Relaxed point defects in Zr6Cr7 (R-3m)

Each is one defect in a periodic cell, named by the atoms that it adds and removes. Nearby atoms may have rearranged, and its site needn't be the most stable one. Unless it was free, the lattice is the bulk crystal's, which may come from another functional.

One Zr vacancy (Cr28Zr23), relaxed in PBEsol:
51
Lattice="9.91 0 0 -14.8649 8.5823 0 -24.7749 14.3038 9.6912" pbc="T T T"
Cr -7.429 4.289 0.006
Cr -2.481 4.289 0.006
Cr -9.91 8.587 0.006
Zr 0 2.87 0.477
Zr -12.379 7.147 0.477
Zr -7.441 7.147 0.477
Zr -4.955 2.861 0.661
Cr -8.69 5.017 2.055
Cr -6.185 4.994 2.116
Cr -3.725 4.994 2.116
Cr -1.22 5.017 2.055
Cr -9.91 7.13 2.055
Cr -4.955 7.129 2.064
Cr -16.123 9.309 2.064
Cr -13.607 9.309 2.064
Cr -11.143 9.311 2.116
Cr -8.677 9.311 2.116
Cr -17.358 11.441 2.116
Cr -12.372 11.441 2.116
Zr -12.383 7.149 3.443
Zr -7.437 7.149 3.443
Zr -14.865 11.448 3.443
Zr -9.91 8.562 4.85
Zr -17.331 10.006 4.831
Zr -12.398 10.006 4.831
Zr -22.315 12.883 4.85
Zr -17.325 12.883 4.85
Zr -19.82 14.317 4.831
Zr -14.865 8.582 4.882
Zr -24.775 14.304 4.857
Zr -19.82 11.443 5.973
Zr -14.865 11.438 6.255
Zr -27.257 15.737 6.255
Zr -22.293 15.737 6.255
Cr -17.371 11.455 7.577
Cr -12.359 11.455 7.577
Cr -23.513 13.575 7.615
Cr -21.055 13.558 7.577
Cr -18.585 13.558 7.577
Cr -16.127 13.575 7.615
Cr -24.775 15.761 7.615
Cr -25.989 17.898 7.577
Cr -23.56 17.898 7.577
Cr -19.82 15.736 7.657
Cr -30.967 17.879 7.657
Cr -28.492 17.879 7.657
Zr -34.685 20.025 9.113
Zr -27.269 15.744 9.225
Zr -22.281 15.744 9.225
Zr -29.73 20.007 9.225
Cr -24.775 14.304 9.68

One Cr vacancy (Cr27Zr24), relaxed in PBEsol:
51
Lattice="9.91 0 0 -14.8649 8.5823 0 -24.7749 14.3038 9.6912" pbc="T T T"
Cr -2.481 4.293 0
Cr 2.467 4.28 0.017
Cr -14.86 8.597 0.017
Cr -9.889 8.57 0.16
Zr -4.951 2.885 0.461
Zr -0.023 2.874 0.51
Zr -7.414 7.141 0.502
Zr -2.497 7.136 0.461
Cr -8.693 5.032 2.108
Cr -6.133 5.016 2.097
Cr -3.72 5.008 2.09
Cr -1.283 5.025 2.094
Cr -9.83 7.064 2.065
Cr -4.933 7.094 2.097
Cr -13.774 9.327 2.052
Cr -8.555 9.272 2.065
Cr -6.227 9.303 2.108
Cr -17.381 11.472 2.094
Cr -12.487 11.556 2.052
Zr -12.264 7.366 3.361
Zr -10.034 11.229 3.361
Zr -7.404 7.135 3.487
Zr -14.887 11.456 3.476
Zr -17.367 12.888 4.789
Zr -19.79 14.287 4.771
Zr -14.851 8.581 4.88
Zr -7.453 10.008 4.858
Zr -12.379 12.862 4.88
Zr -24.781 14.324 4.858
Zr -9.886 8.569 5.074
Zr -12.415 10.029 5.058
Zr -19.797 11.479 6.244
Zr -17.363 15.696 6.244
Zr -14.899 11.463 6.255
Zr -22.251 15.707 6.274
Cr -17.347 11.449 7.626
Cr -12.387 11.479 7.64
Cr -23.517 13.587 7.621
Cr -21.029 13.592 7.64
Cr -18.566 13.58 7.625
Cr -16.111 13.59 7.626
Cr -24.767 15.739 7.648
Cr -19.808 15.707 7.64
Cr -28.522 17.861 7.64
Cr -23.536 17.871 7.648
Cr -21.048 17.864 7.621
Cr -26.008 17.877 7.676
Zr -22.291 15.73 9.242
Zr -17.35 15.728 9.212
Zr -34.683 20.035 9.212
Zr -29.733 20.027 9.205
